Relaxed point defects in Si2CuBN4 (Pmn21)

Each is one defect in a periodic cell, named by the atoms that it adds and removes. Nearby atoms may have rearranged, and its site needn't be the most stable one. Unless it was free, the lattice is the bulk crystal's, which may come from another functional.

Fe in place of one B atom (B39Cu40FeN160Si80, atomic moments summing to 4.7 μB), relaxed in r2SCAN:
320
Lattice="0 4.8745 -14.2847 0 -14.6236 -4.7616 -11.8143 -4.8745 -9.5231" pbc="T T T"
N -10.1 -12.966 -26.824
Si -10.321 -11.36 -26.117
N -8.863 -13.548 -24.61
N -8.865 -8.665 -24.614
N -10.56 -11.435 -24.377
N -10.58 -6.533 -24.437
Si -10.333 -13.065 -23.784
Si -7.393 -13.039 -23.81
Si -10.337 -8.167 -23.811
Si -10.33 -3.3 -23.815
Cu -8.847 -10.513 -23.736
N -5.912 -10.827 -22.234
N -7.629 -12.956 -22.06
N -10.095 -8.08 -22.064
N -7.625 -8.081 -22.064
N -10.094 -3.214 -22.066
N -10.097 -12.967 -22.041
N -8.862 -10.388 -21.754
N -8.857 -5.516 -21.763
N -8.861 -0.647 -21.757
B -8.86 -13.706 -21.435
Si -10.339 -11.332 -21.423
Si -7.383 -11.329 -21.43
Si -4.442 -11.336 -21.433
Cu -5.909 -8.974 -21.368
B -8.861 -8.825 -21.446
Si -10.339 -6.454 -21.433
Si -7.376 -6.455 -21.433
B -8.857 -3.957 -21.449
Si -10.341 -1.588 -21.434
B -8.863 0.914 -21.444
N -8.86 -8.662 -19.855
N -2.994 -8.748 -19.854
N -8.856 -3.795 -19.858
N -8.861 -13.543 -19.845
N -10.577 -16.299 -19.694
N -10.579 -11.413 -19.678
N -7.144 -11.413 -19.681
N -4.678 -11.42 -19.684
N -10.577 -6.535 -19.686
N -7.129 -6.538 -19.685
N -4.646 -6.535 -19.676
N -10.578 -1.671 -19.685
N -7.145 -1.665 -19.684
N -5.913 -9.106 -19.383
N -5.897 -4.231 -19.385
N -5.915 0.645 -19.383
B -5.909 -10.667 -19.066
Si -10.334 -8.162 -19.055
Si -7.387 -8.163 -19.054
Si -4.43 -8.174 -19.055
Si -1.509 -8.241 -19.063
B -5.891 -5.793 -19.067
Si -10.331 -3.297 -19.058
Si -7.383 -3.294 -19.057
Si -4.427 -3.281 -19.053
B -5.912 -0.914 -19.066
Cu -8.865 -15.4 -18.994
Si -10.336 -13.039 -19.043
Si -7.389 -13.038 -19.047
Cu -2.951 -10.562 -18.974
Cu -8.862 -10.517 -18.991
Cu -8.852 -5.65 -18.993
Cu -2.868 -5.639 -18.985
Cu -8.865 -0.779 -18.982
N -5.902 -10.824 -17.473
N -5.896 -5.949 -17.475
N -5.908 -1.075 -17.474
N -4.194 -12.96 -17.303
N -10.106 -12.939 -17.295
N -7.629 -12.948 -17.299
N -10.09 -8.074 -17.309
N -7.616 -8.073 -17.306
N -4.185 -8.083 -17.304
N -1.715 -8.092 -17.301
N -10.091 -3.21 -17.311
N -7.619 -3.207 -17.31
N -4.193 -3.205 -17.303
N -1.73 -3.168 -17.298
N -4.199 1.666 -17.306
N 0 -5.924 -17.181
N -8.856 -15.251 -17.016
N -8.845 -10.371 -17.012
N -2.953 -10.395 -16.996
N -8.853 -5.512 -17.011
N -2.944 -5.515 -16.995
N -8.858 -0.642 -16.999
N -2.959 -0.628 -16.997
Si -10.311 -16.254 -16.736
B -8.871 -13.689 -16.684
Si -10.334 -11.29 -16.691
Si -7.376 -11.32 -16.674
Si -4.433 -11.333 -16.671
Si -1.473 -11.337 -16.672
B -8.851 -8.813 -16.691
B -2.951 -8.835 -16.682
Si -4.429 -6.456 -16.67
Si -10.337 -6.447 -16.681
Si -7.372 -6.449 -16.674
B -8.852 -3.955 -16.697
B -2.952 -3.943 -16.685
Si -10.339 -1.585 -16.678
Si -7.378 -1.582 -16.672
Si -4.436 -1.577 -16.67
Si -1.471 -1.552 -16.658
B -2.962 0.927 -16.688
Cu -5.914 -13.848 -16.606
Cu -5.904 -8.968 -16.606
Cu 0 -8.98 -16.601
Si -1.493 -6.486 -16.594
Cu -5.906 -4.097 -16.604
Cu 0 -4.024 -16.613
Cu -5.912 0.776 -16.603
N -8.874 -13.515 -15.083
N -2.951 -8.674 -15.087
N -8.854 -8.645 -15.1
N -8.849 -3.799 -15.11
N -2.95 -3.791 -15.091
N -2.96 1.08 -15.094
N -10.417 -16.449 -15.044
N -7.138 -11.404 -14.923
N -4.67 -11.413 -14.922
N -1.236 -11.42 -14.924
N -10.546 -11.274 -14.945
N -1.254 -6.561 -14.854
N -10.574 -6.519 -14.932
N -7.133 -6.534 -14.925
N -4.666 -6.539 -14.92
N -7.143 -1.667 -14.923
N -4.673 -1.663 -14.92
N -1.235 -1.659 -14.914
N -1.235 3.196 -14.928
N -5.917 -13.98 -14.623
N -5.9 -9.104 -14.622
N 0 -9.121 -14.614
N -5.903 -4.232 -14.622
N 0 -4.238 -14.607
N -5.913 0.64 -14.619
N 0 0.64 -14.619
Si -10.306 -17.99 -14.302
Si -7.387 -13.03 -14.291
Si -4.432 -13.043 -14.295
Si -10.298 -12.873 -14.287
B -5.902 -10.663 -14.305
B 0 -10.678 -14.306
Si -7.379 -8.161 -14.294
Si -4.422 -8.165 -14.287
Si -1.482 -8.19 -14.26
Si -10.325 -8.139 -14.297
B -5.901 -5.79 -14.305
B 0 -5.807 -14.273
Si -10.329 -3.312 -14.322
Si -7.385 -3.294 -14.294
Si -4.424 -3.291 -14.29
Si -1.477 -3.292 -14.288
B -5.91 -0.919 -14.303
B 0 -0.916 -14.296
Si -4.432 1.579 -14.29
Si -1.485 1.574 -14.292
B 0 3.935 -14.309
Cu -8.945 -15.39 -14.223
Cu -8.822 -10.481 -14.216
Cu -2.949 -10.527 -14.221
Cu -8.851 -5.648 -14.234
Cu -2.966 -5.639 -14.213
Cu -2.957 -0.77 -14.223
N -5.918 -15.698 -12.713
N -5.906 -10.824 -12.712
N 0 -10.836 -12.714
N -5.903 -5.952 -12.711
N 0 -5.951 -12.687
N -5.911 -1.079 -12.71
N 0 -1.076 -12.708
N 0 3.784 -12.713
N -10.085 -3.253 -12.587
N -7.622 -12.954 -12.542
N -4.196 -12.956 -12.549
N -1.724 -12.96 -12.55
N -10.085 -12.916 -12.537
N -10.09 -8.08 -12.546
N -7.616 -8.083 -12.544
N -4.186 -8.082 -12.537
N -1.717 -8.093 -12.517
N -7.62 -3.21 -12.543
N -4.19 -3.207 -12.542
N -1.719 -3.206 -12.541
N -1.721 1.66 -12.542
N -8.852 -5.531 -12.253
N -8.87 -15.264 -12.233
N -8.855 -10.377 -12.236
N -2.956 -10.391 -12.238
N -2.952 -5.513 -12.232
N -2.957 -0.641 -12.24
Si -7.386 -16.205 -11.909
B -8.862 -13.692 -11.923
B -2.963 -13.704 -11.935
Si -10.343 -11.301 -11.896
Si -7.379 -11.326 -11.908
Si -4.436 -11.331 -11.91
Si -1.476 -11.334 -11.917
B -8.853 -8.822 -11.926
B -2.955 -8.832 -11.912
Si -10.339 -6.458 -11.915
Si -7.373 -6.461 -11.91
Si -4.432 -6.454 -11.906
Si -1.475 -6.458 -11.9
B -8.847 -3.981 -11.935
B -2.954 -3.951 -11.923
Si -7.385 -1.578 -11.908
Si -4.439 -1.58 -11.91
Si -1.475 -1.579 -11.91
B -2.958 0.918 -11.926
Cu -5.909 -13.846 -11.842
Cu -5.903 -8.973 -11.841
Cu 0 -8.986 -11.836
Cu -5.905 -4.099 -11.844
Cu 0 -4.089 -11.843
Cu 0 0.776 -11.844
N -2.965 -13.548 -10.349
N -8.855 -8.669 -10.332
N -2.953 -8.669 -10.322
N -8.82 -3.873 -10.331
N -2.954 -3.787 -10.332
N -2.958 1.079 -10.335
N -7.149 -16.288 -10.159
N -7.142 -11.413 -10.159
N -4.672 -11.416 -10.161
N -1.237 -11.424 -10.171
N -10.579 -6.553 -10.166
N -7.136 -6.546 -10.161
N -4.67 -6.538 -10.158
N -1.236 -6.539 -10.155
N -7.168 -1.661 -10.154
N -4.685 -1.663 -10.162
N -1.237 -1.661 -10.163
N -5.912 -13.981 -9.86
N -5.902 -9.109 -9.857
N 0 -9.111 -9.852
N -5.902 -4.232 -9.86
N 0 -4.227 -9.863
N 0 0.641 -9.863
Si -1.486 -13.061 -9.561
B 0 -10.678 -9.557
B -5.913 -15.54 -9.543
Si -7.39 -13.04 -9.528
Si -4.43 -13.043 -9.533
B -5.904 -10.668 -9.542
Cu -8.858 -10.519 -9.462
Cu -2.95 -10.526 -9.471
Si -7.383 -8.17 -9.529
Si -4.425 -8.164 -9.524
Si -1.478 -8.165 -9.519
B -5.906 -5.793 -9.543
B 0 -5.787 -9.546
Cu -8.864 -5.688 -9.451
Cu -2.953 -5.642 -9.468
Si -7.384 -3.3 -9.531
Si -4.428 -3.289 -9.531
Si -1.48 -3.287 -9.532
B -5.923 -0.918 -9.544
B 0 -0.917 -9.547
Cu -2.961 -0.775 -9.47
Si -1.483 1.578 -9.534
N 0 -10.854 -7.969
N -5.912 -5.949 -7.95
N 0 -5.931 -7.958
N 0 -1.076 -7.956
N -5.903 -10.828 -7.948
N -4.194 -12.959 -7.782
N -1.729 -13.003 -7.825
N -7.62 -8.086 -7.78
N -4.185 -8.073 -7.776
N -1.709 -8.064 -7.772
N -7.63 -3.209 -7.78
N -4.198 -3.198 -7.783
N -1.725 -3.199 -7.786
N -2.963 -15.28 -7.492
N -2.958 -10.377 -7.493
N -2.97 -5.497 -7.489
N -2.961 -0.637 -7.488
B -2.968 -13.73 -7.174
Si -1.504 -11.38 -7.213
B -2.944 -8.815 -7.161
Si -4.439 -6.446 -7.151
Si -1.48 -6.416 -7.168
B -2.963 -3.939 -7.168
Si -4.443 -1.574 -7.151
Si -1.477 -1.572 -7.158
Si -4.429 -11.327 -7.146
Cu 0 -9.062 -7.063
Cu -5.901 -8.974 -7.083
Si -7.381 -6.459 -7.148
Cu -5.91 -4.094 -7.083
Cu 0 -4.068 -7.092
Cu 0 0.781 -7.1
N -2.94 -8.64 -5.56
N -2.961 -3.771 -5.577
N -1.397 -11.575 -5.521
N -4.676 -6.529 -5.4
N -1.268 -6.4 -5.422
N -4.681 -1.66 -5.402
N -1.24 -1.645 -5.41
N 0 -8.694 -5.151
N 0 -14.018 -5.107
N 0 -4.171 -5.099
N 0 0.638 -5.119
Fe 0 -10.526 -4.769
Si -1.516 -7.998 -4.764
B 0 -5.712 -4.8
Si -4.435 -3.287 -4.771
Si -1.49 -3.264 -4.773
B 0 -0.913 -4.793
Cu -2.992 -5.607 -4.693
Cu -2.964 -0.774 -4.711
N 0 -5.927 -3.197
N 0 -1.085 -3.198
N -1.725 -3.206 -3.023
Si -1.475 -1.584 -2.392
Cu -0.001 -4.087 -2.317
Cu 0 0.765 -2.331
